Relaxed surfaces of PdSn2 (Pa-3)

Miller indices refer to the conventional cell with roughly a = 6.5 Å. A slab's termination, or an adsorbate's site, needn't be the most stable one. Unless it was free, the lattice is the bulk crystal's, which may come from another functional.

A (211) slab (32 Pd and 64 Sn atoms), relaxed in r2SCAN with the first 40 atoms held:
96
Lattice="9.2658 0 0 0 22.6965 0 0 0 24.9792" pbc="T T F"
Sn 1.227 2.392 10.523
Sn 1.227 13.74 10.523
Sn 0 9.958 11.073
Sn 0 21.306 11.073
Pd 2.316 0 11.152
Pd 6.949 0 11.152
Sn 4.633 1.391 11.231
Sn 6.949 4.172 11.152
Sn 6.949 7.176 11.152
Pd 2.316 11.348 11.152
Pd 6.949 11.348 11.152
Sn 4.633 12.739 11.231
Sn 6.949 15.52 11.152
Sn 6.949 18.525 11.152
Sn 3.406 8.956 11.781
Sn 3.406 20.304 11.781
Sn 1.09 6.175 11.86
Sn 1.09 17.523 11.86
Pd 0 3.783 12.49
Pd 4.633 3.783 12.49
Pd 0 15.131 12.49
Pd 4.633 15.131 12.49
Sn 8.176 1.391 13.119
Sn 8.176 12.739 13.119
Sn 5.859 9.958 13.198
Sn 5.859 21.306 13.198
Sn 4.633 6.175 13.748
Sn 4.633 17.523 13.748
Sn 2.316 0.389 13.827
Sn 2.316 3.394 13.827
Pd 2.316 7.565 13.827
Pd 6.949 7.565 13.827
Sn 2.316 11.737 13.827
Sn 2.316 14.742 13.827
Pd 2.316 18.914 13.827
Pd 6.949 18.914 13.827
Sn 0 8.956 13.906
Sn 0 20.304 13.906
Sn 8.039 5.173 14.456
Sn 8.039 16.522 14.456
Sn 8.324 20.228 7.52
Sn 5.548 3.67 7.646
Sn 8.114 9.496 8.111
Sn 5.98 14.271 8.285
Sn 7.056 6.142 8.405
Sn 3.025 11.85 8.404
Sn 7.165 17.418 8.367
Sn 3.358 0.245 8.482
Sn 1.427 16.42 8.62
Sn 2.493 19.31 8.595
Pd 1.098 21.536 8.65
Sn 8.461 0.711 8.794
Pd 5.886 1.315 8.808
Pd 7.988 3.352 8.919
Sn 0.897 5.019 8.949
Sn 8.224 12.352 8.917
Sn 2.282 8.977 8.996
Sn 5.953 21.291 8.961
Sn 5.463 10.273 9.143
Pd 8.466 15.053 9.068
Pd 3.53 2.922 9.262
Pd 3.518 14.425 9.284
Pd 4.86 18.989 9.642
Pd 9.245 7.586 9.67
Pd 4.716 7.731 9.7
Pd 0.054 18.847 9.747
Sn 3.773 5.325 10.37
Sn 3.805 16.757 10.524
Sn 5.461 2.157 14.456
Sn 5.492 13.589 14.609
Pd 9.212 0.067 15.232
Pd 4.55 11.182 15.279
Pd 0.021 11.328 15.309
Pd 4.406 22.621 15.337
Pd 5.748 4.489 15.695
Pd 5.735 15.992 15.717
Sn 3.803 8.641 15.836
Pd 0.799 3.861 15.911
Sn 6.984 9.936 15.983
Sn 8.369 13.895 16.03
Sn 3.312 20.319 16.018
Sn 1.042 6.561 16.062
Pd 1.278 15.562 16.06
Pd 3.38 17.599 16.172
Sn 0.805 18.203 16.186
Pd 8.168 20.075 16.329
Sn 7.838 2.494 16.359
Sn 6.773 22.301 16.384
Sn 5.908 18.669 16.497
Sn 2.101 1.496 16.612
Sn 6.241 7.064 16.575
Sn 2.21 12.771 16.574
Sn 3.285 4.643 16.695
Sn 1.152 9.418 16.868
Sn 3.718 15.243 17.333
Sn 0.941 21.382 17.459

A (211) slab (32 Pd and 64 Sn atoms), relaxed in r2SCAN with the first 50 atoms held:
96
Lattice="9.2658 0 0 0 22.6965 0 0 0 24.9792" pbc="T T F"
Sn 8.324 20.228 6.27
Sn 5.548 3.67 6.396
Sn 8.114 9.496 6.861
Sn 5.98 14.271 7.035
Sn 7.165 17.418 7.117
Sn 3.358 0.245 7.232
Sn 7.056 6.142 7.155
Sn 3.025 11.85 7.154
Sn 2.493 19.31 7.345
Sn 1.427 16.42 7.37
Pd 1.098 21.536 7.4
Sn 8.461 0.711 7.544
Pd 5.886 1.315 7.558
Pd 7.988 3.352 7.669
Sn 0.897 5.019 7.699
Sn 2.282 8.977 7.746
Sn 8.224 12.352 7.667
Sn 5.953 21.291 7.711
Pd 8.466 15.053 7.818
Sn 5.463 10.273 7.893
Pd 3.53 2.922 8.012
Pd 3.518 14.425 8.034
Pd 9.245 7.586 8.42
Pd 4.86 18.989 8.392
Pd 4.716 7.731 8.45
Pd 0.054 18.847 8.497
Sn 3.773 5.325 9.12
Sn 1.227 2.392 9.273
Sn 1.227 13.74 9.273
Sn 3.805 16.757 9.274
Sn 0 9.958 9.823
Sn 0 21.306 9.823
Pd 2.316 0 9.902
Pd 6.949 0 9.902
Sn 6.949 4.172 9.902
Sn 6.949 7.176 9.902
Pd 2.316 11.348 9.902
Pd 6.949 11.348 9.902
Sn 6.949 15.52 9.902
Sn 6.949 18.525 9.902
Sn 4.633 1.391 9.981
Sn 4.633 12.739 9.981
Sn 3.406 8.956 10.531
Sn 3.406 20.304 10.531
Sn 1.09 6.175 10.61
Sn 1.09 17.523 10.61
Pd 0 3.783 11.24
Pd 4.633 3.783 11.24
Pd 0 15.131 11.24
Pd 4.633 15.131 11.24
Sn 7.98 1.479 11.943
Sn 5.796 9.973 11.852
Sn 8.219 12.641 11.889
Sn 5.782 21.346 12.057
Sn 2.342 3.049 12.249
Sn 4.205 17.725 12.255
Sn 2.359 14.549 12.428
Sn 9.205 8.831 12.501
Sn 2.467 11.52 12.506
Pd 2.298 7.554 12.615
Pd 6.842 7.576 12.63
Pd 1.944 19.226 12.553
Sn 2.07 22.527 12.554
Sn 4.506 6.046 12.685
Pd 6.694 18.818 12.682
Sn 8.854 20.569 12.867
Sn 8.11 5.191 13.239
Sn 8.088 16.463 13.182
Sn 5.343 2.201 13.307
Sn 5.668 13.72 13.418
Pd 0.194 11.153 13.984
Pd 4.709 11.262 13.994
Pd 5.562 16.307 14.011
Pd 9.133 0.418 14.096
Pd 4.311 22.61 14.08
Pd 0.828 3.397 14.319
Pd 5.773 4.497 14.547
Sn 3.961 8.725 14.499
Pd 1.22 15.59 14.542
Sn 1.295 6.1 14.697
Sn 7.089 9.911 14.655
Sn 8.612 13.666 14.746
Pd 3.17 17.709 14.758
Sn 0.607 18.251 14.922
Sn 3.038 20.414 14.885
Sn 2.398 12.707 15.212
Sn 5.621 18.786 15.235
Sn 6.699 22.384 15.184
Sn 7.723 2.614 15.285
Sn 1.208 8.982 15.341
Pd 7.945 20.048 15.321
Sn 2.269 1.293 15.354
Sn 6.28 7.064 15.37
Sn 3.298 4.186 15.56
Sn 3.737 15.338 15.771
Sn 0.677 21.482 16.336

A (211) slab with CO added as an adsorbate (1 C, 1 O, 32 Pd and 64 Sn atoms), relaxed in r2SCAN with the first 50 atoms held:
98
Lattice="9.2658 0 0 0 22.6965 0 0 0 24.9792" pbc="T T F"
Sn 8.324 20.228 6.27
Sn 5.548 3.67 6.396
Sn 8.114 9.496 6.861
Sn 5.98 14.271 7.035
Sn 7.165 17.418 7.117
Sn 3.358 0.245 7.232
Sn 7.056 6.142 7.155
Sn 3.025 11.85 7.154
Sn 2.493 19.31 7.345
Sn 1.427 16.42 7.37
Pd 1.098 21.536 7.4
Sn 8.461 0.711 7.544
Pd 5.886 1.315 7.558
Pd 7.988 3.352 7.669
Sn 0.897 5.019 7.699
Sn 2.282 8.977 7.746
Sn 8.224 12.352 7.667
Sn 5.953 21.291 7.711
Pd 8.466 15.053 7.818
Sn 5.463 10.273 7.893
Pd 3.53 2.922 8.012
Pd 3.518 14.425 8.034
Pd 9.245 7.586 8.42
Pd 4.86 18.989 8.392
Pd 4.716 7.731 8.45
Pd 0.054 18.847 8.497
Sn 3.773 5.325 9.12
Sn 1.227 2.392 9.273
Sn 1.227 13.74 9.273
Sn 3.805 16.757 9.274
Sn 0 9.958 9.823
Sn 0 21.306 9.823
Pd 2.316 0 9.902
Pd 6.949 0 9.902
Sn 6.949 4.172 9.902
Sn 6.949 7.176 9.902
Pd 2.316 11.348 9.902
Pd 6.949 11.348 9.902
Sn 6.949 15.52 9.902
Sn 6.949 18.525 9.902
Sn 4.633 1.391 9.981
Sn 4.633 12.739 9.981
Sn 3.406 8.956 10.531
Sn 3.406 20.304 10.531
Sn 1.09 6.175 10.61
Sn 1.09 17.523 10.61
Pd 0 3.783 11.24
Pd 4.633 3.783 11.24
Pd 0 15.131 11.24
Pd 4.633 15.131 11.24
Sn 5.849 9.896 11.794
Sn 7.977 1.483 11.954
Sn 8.082 12.642 12.062
Sn 5.707 21.466 12.08
Sn 2.35 14.426 12.231
Sn 2.341 3.251 12.34
Sn 2.009 0.196 12.507
Sn 0.037 8.848 12.515
Sn 4.377 17.537 12.474
Pd 2.359 7.522 12.605
Pd 6.94 7.569 12.634
Sn 2.494 11.57 12.552
Pd 2.085 18.98 12.582
Pd 6.709 19.013 12.627
Sn 4.61 6.046 12.713
Sn 9.117 20.549 12.744
Sn 7.891 16.632 12.955
Sn 5.338 2.246 13.312
Sn 8.105 5.167 13.257
Sn 5.549 13.713 13.382
Pd 1.133 16.156 13.822
Pd 4.818 11.168 13.947
Pd 0.276 11.148 14.03
Pd 4.194 0.006 14.077
Pd 9.054 0.344 14.124
Pd 0.785 3.455 14.412
Sn 3.971 8.663 14.538
Pd 5.784 4.481 14.645
Sn 7.162 9.842 14.605
Pd 5.728 16.2 14.569
Sn 1.301 6.157 14.692
Sn 0.297 13.77 14.693
Sn 2.961 20.48 14.799
Pd 3.266 17.763 14.936
Sn 0.636 18.461 15.033
Pd 7.91 20.255 15.085
Sn 5.625 18.963 15.197
Sn 6.56 22.491 15.222
Sn 7.704 2.611 15.332
Sn 3.238 15.124 15.343
Sn 2.174 1.338 15.406
Sn 6.312 7.045 15.387
Sn 1.192 9.008 15.492
Sn 3.281 4.233 15.594
Sn 2.771 11.878 15.576
C 6.702 15.888 16.217
Sn 0.633 21.494 16.396
O 7.201 15.676 17.221
